Relaxed crystal structures

PbSe (Cmcm), relaxed in HSE06+D3:
{"group": "Cmcm", "cell": {"a": 4.216, "b": 11.687, "c": 4.378}, "sites": [["Pb", "4c", 0, 0.1258, 0.25], ["Se", "4c", 0, 0.3642, 0.25]]}

InI (Cmcm), relaxed in HSE06+D3:
{"group": "Cmcm", "cell": {"a": 4.732, "b": 12.447, "c": 4.687}, "sites": [["In", "4c", 0, 0.0979, 0.25], ["I", "4c", 0, 0.3539, 0.25]]}

CuI (Cmcm), relaxed in HSE06+D3:
{"group": "Cmcm", "cell": {"a": 4.006, "b": 13.436, "c": 4.057}, "sites": [["Cu", "4c", 0, 0.2486, 0.25], ["I", "4c", 0, 0.8765, 0.25]]}

CsAg (Cmcm), relaxed in HSE06+D3:
{"group": "Cmcm", "cell": {"a": 5.157, "b": 12.807, "c": 5.021}, "sites": [["Ag", "4c", 0, 0.0511, 0.25], ["Cs", "4c", 0, 0.3522, 0.25]]}

RbAu (Cmcm), relaxed in HSE06+D3:
{"group": "Cmcm", "cell": {"a": 4.645, "b": 12.063, "c": 4.807}, "sites": [["Au", "4c", 0, 0.0663, 0.25], ["Rb", "4c", 0, 0.3553, 0.25]]}

PbTe (Cmcm), relaxed in HSE06+D3:
{"group": "Cmcm", "cell": {"a": 4.441, "b": 12.268, "c": 4.639}, "sites": [["Pb", "4c", 0, 0.1269, 0.25], ["Te", "4c", 0, 0.37, 0.25]]}

BaTe (Cmcm), relaxed in HSE06+D3:
{"group": "Cmcm", "cell": {"a": 4.397, "b": 12.812, "c": 5.383}, "sites": [["Ba", "4c", 0, 0.1165, 0.25], ["Te", "4c", 0, 0.3809, 0.25]]}

CsSb (Cmcm), relaxed in HSE06+D3:
{"group": "Cmcm", "cell": {"a": 6.129, "b": 12.84, "c": 4.357}, "sites": [["Sb", "4c", 0, 0.0717, 0.25], ["Cs", "4c", 0, 0.3658, 0.25]]}

GaI (Cmcm), relaxed in HSE06+D3:
{"group": "Cmcm", "cell": {"a": 4.546, "b": 11.739, "c": 4.411}, "sites": [["Ga", "4c", 0, 0.0952, 0.25], ["I", "4c", 0, 0.3535, 0.25]]}
